Relaxed structures from a DFT study of these cases:
- solid Hf(hmds)(C5H5)Cl2; molecular crystal, 2 formula units per primitive cell, hypothetical packing copied from the Ti analogue
- gaseous Hf(hmds)(C5H5)Cl2; 2 formula units per primitive cell, hypothetical packing copied from the Ti analogue

They can include metastable forms, forms that only their symmetry keeps from distorting, and reference structures, such as a clean host or a free molecule. Many lattices were held, and may come from another functional.

The crystal (HfSi2C11H23NCl2), relaxed in rev-vdW-DF2 with the lattice free:
{"group": "P-1", "cell": {"a": 6.795, "b": 8.883, "c": 14.265, "alpha": 83.04, "beta": 86.47, "gamma": 80.63}, "sites": [["C", "2i", 0.1367, 0.4328, 0.19], ["C", "2i", 0.1402, 0.1886, 0.9815], ["C", "2i", 0.2249, 0.6064, 0.6701], ["C", "2i", 0.2277, 0.1872, 0.497], ["C", "2i", 0.2425, 0.0339, 0.5398], ["C", "2i", 0.2712, 0.5692, 0.88], ["C", "2i", 0.3605, 0.2614, 0.5423], ["C", "2i", 0.3835, 0.9777, 0.8493], ["C", "2i", 0.3839, 0.0125, 0.6116], ["C", "2i", 0.4391, 0.756, 0.1053], ["C", "2i", 0.4592, 0.1526, 0.6124], ["Cl", "2i", 0.0759, 0.9943, 0.2678], ["Cl", "2i", 0.1536, 0.6138, 0.3991], ["H", "2i", 0.0072, 0.1386, 0.9689], ["H", "2i", 0.088, 0.3064, 0.9988], ["H", "2i", 0.1301, 0.2407, 0.4405], ["H", "2i", 0.1568, 0.58, 0.6071], ["H", "2i", 0.1603, 0.9465, 0.5221], ["H", "2i", 0.1651, 0.3077, 0.1863], ["H", "2i", 0.1837, 0.4899, 0.1211], ["H", "2i", 0.1865, 0.7313, 0.6736], ["H", "2i", 0.2073, 0.6907, 0.8842], ["H", "2i", 0.2113, 0.1225, 0.0445], ["H", "2i", 0.2314, 0.4587, 0.2439], ["H", "2i", 0.2501, 0.5074, 0.9506], ["H", "2i", 0.2623, 0.9263, 0.8248], ["H", "2i", 0.3325, 0.8588, 0.0812], ["H", "2i", 0.3737, 0.7035, 0.1716], ["H", "2i", 0.3823, 0.3806, 0.526], ["H", "2i", 0.3887, 0.5784, 0.6599], ["H", "2i", 0.4282, 0.9115, 0.9173], ["H", "2i", 0.4284, 0.8268, 0.3417], ["H", "2i", 0.4288, 0.906, 0.6568], ["H", "2i", 0.4325, 0.5639, 0.8636], ["H", "2i", 0.4488, 0.6747, 0.0523], ["H", "2i", 0.4859, 0.0389, 0.2002], ["Hf", "2i", 0.1092, 0.2041, 0.6689], ["N", "2i", 0.1886, 0.3012, 0.7791], ["Si", "2i", 0.1372, 0.5033, 0.7843], ["Si", "2i", 0.3144, 0.1841, 0.8738]]}

A free molecule (11 C, 2 Cl, 23 H, 1 Hf, 1 N and 2 Si atoms), relaxed in rev-vdW-DF2:
40
pbc="F F F"
H 1.678 3.055 -0.064
H 0.071 3.431 -0.726
H 1.482 3.374 -1.806
H -1.037 1.432 -2.969
H -0.598 -0.285 -2.841
H 0.485 0.851 -3.676
H 3.18 0.378 -0.737
H 2.897 0.952 -2.392
H 2.436 -0.698 -1.958
H -2.044 2.657 -1.161
H -3.513 2.133 -0.32
H -2.81 1.102 -1.582
H -2.388 -1.158 1.927
H -2.853 -1.229 0.201
H -3.75 -0.19 1.328
H -1.017 1.696 2.942
H -2.52 2.462 2.371
H -0.946 3.015 1.749
H 3.112 -2.452 -0.438
H 2.932 -3.43 2.063
H 0.607 -2.311 -1.465
H 0.329 -3.887 2.598
H -1.109 -3.172 0.43
Cl 3.04 -0.018 1.915
Cl -0.102 -0.955 3.453
N -0.014 0.337 0.19
C 1.013 2.9 -0.929
C -0.197 0.742 -2.816
C 2.476 0.335 -1.579
C -2.562 1.778 -0.751
C -2.743 -0.564 1.074
C -1.517 2.126 2.062
C 2.193 -2.754 0.06
C 2.1 -3.283 1.378
C 0.88 -2.675 -0.477
C 0.735 -3.52 1.659
C -0.025 -3.132 0.52
Si 0.769 1.059 -1.226
Si -1.64 0.902 0.643
Hf 0.97 -1.006 1.353

A free molecule (11 C, 2 Cl, 23 H, 1 Hf, 1 N and 2 Si atoms), relaxed in rev-vdW-DF2:
40
pbc="F F F"
H 0.863 -0.858 3.392
H 0.491 0.881 3.425
H 2.178 0.332 3.533
H 1.547 2.632 0.819
H 2.247 1.727 -0.541
H 3.153 1.888 0.978
H 2.513 -2.139 1.32
H 3.671 -0.785 1.293
H 2.949 -1.368 -0.216
H -0.399 2.512 2.328
H -2.024 2.972 1.789
H -0.654 3.122 0.674
H -3.081 0.268 -1.129
H -2.063 1.705 -1.44
H -3.439 1.809 -0.327
H -2.856 -1.105 1.802
H -3.425 0.465 2.426
H -1.926 -0.259 3.063
H 1.606 -2.97 -3.231
H -0.996 -2.818 -3.926
H 2.364 -0.55 -2.304
H -1.847 -0.308 -3.428
H 0.235 1.1 -2.431
Cl 0.757 -3.621 -0.283
Cl -2.552 -2.376 -0.933
N -0.129 -0.22 0.388
C 1.205 0.133 3.053
C 2.143 1.749 0.557
C 2.739 -1.174 0.846
C -1.083 2.493 1.469
C -2.621 1.151 -0.667
C -2.528 -0.114 2.151
C 0.979 -2.084 -3.179
C -0.383 -2.002 -3.548
C 1.375 -0.812 -2.673
C -0.836 -0.68 -3.274
C 0.255 0.061 -2.749
Si 1.416 0.125 1.182
Si -1.536 0.775 0.829
Hf -0.307 -1.657 -1.038
